Relaxed point defects in Sc5HfN4 (C2/m)

Each is one defect in a periodic cell, named by the atoms that it adds and removes. Nearby atoms may have rearranged, and its site needn't be the most stable one. Unless it was free, the lattice is the bulk crystal's, which may come from another functional.

One interstitial B atom (BHf8N32Sc40), relaxed in r2SCAN with the lattice free:
81
Lattice="1.4928 -6.4117 -6.2936 -1.4928 -6.4117 6.2936 -13.935 0 -0.0215" pbc="T T T"
Sc -8.013 -6.415 -5.161
N -5.858 -6.415 -4.728
Sc -10.644 -8.028 -4.13
Sc -3.666 -6.415 -4.118
Sc -10.644 -4.801 -4.13
N -8.416 -8.019 -3.713
N -1.452 -6.415 -3.712
N -8.416 -4.81 -3.713
Hf -6.22 -8.018 -3.164
Hf 0.732 -6.415 -3.181
Hf -6.22 -4.812 -3.164
N -10.999 -9.625 -2.65
N -10.993 -6.415 -2.703
N -10.999 -3.204 -2.65
N -4.037 -8.017 -2.634
N -4.037 -4.813 -2.634
Sc -8.779 -9.62 -2.222
Sc -1.822 -8.017 -2.225
Sc -8.788 -6.415 -2.214
Sc -1.822 -4.812 -2.225
Sc -8.779 -3.209 -2.222
N -6.587 -9.62 -1.606
N 0.344 -8.038 -1.637
N -6.592 -6.415 -1.612
N 0.344 -4.792 -1.637
N -6.587 -3.209 -1.606
Sc -11.4 -11.215 -1.203
Sc -4.422 -9.616 -1.178
Sc -11.414 -7.99 -1.176
Sc -4.42 -6.415 -1.183
Sc -11.414 -4.84 -1.176
Sc -4.422 -3.214 -1.178
Sc -11.4 -1.615 -1.203
Sc -6.966 -11.222 -0.017
Sc -0.009 -9.614 -0.023
Sc -6.962 -8.013 -0.018
Sc -13.917 -6.415 -0.038
Sc -6.962 -4.817 -0.018
Sc -0.009 -3.216 -0.023
Sc -6.966 -1.608 -0.017
B -11.689 -6.415 0.464
Sc -2.551 -11.223 1.133
Sc -9.507 -9.601 1.136
Sc -2.556 -8.02 1.143
Sc -2.556 -4.81 1.143
Sc -9.507 -3.228 1.136
Sc -2.551 -1.607 1.133
Sc -9.523 -6.415 1.151
N -0.385 -11.224 1.565
N -7.35 -9.616 1.567
N -0.418 -8.032 1.579
N -7.312 -6.415 1.576
N -0.418 -4.797 1.579
N -7.35 -3.214 1.567
N -0.385 -1.605 1.565
Sc -12.125 -7.982 2.128
Sc -12.125 -4.847 2.128
Sc -5.157 -9.62 2.178
Sc -5.142 -6.415 2.185
Sc -5.157 -3.21 2.178
N -2.941 -9.621 2.586
N -9.874 -8.036 2.63
N -2.939 -6.415 2.596
N -9.874 -4.794 2.63
N -2.941 -3.208 2.586
Hf -0.752 -9.622 3.123
Hf -7.701 -8.017 3.133
Hf -0.761 -6.415 3.129
Hf -7.701 -4.812 3.133
Hf -0.752 -3.208 3.123
N -5.521 -8.019 3.67
N -12.494 -6.415 3.686
N -5.521 -4.811 3.67
Sc -3.309 -8.02 4.08
Sc -10.262 -6.415 4.078
Sc -3.309 -4.81 4.08
N -1.12 -8.018 4.687
N -8.079 -6.415 4.693
N -1.12 -4.812 4.687
Sc -5.911 -6.415 5.121
Sc -1.503 -6.415 6.272
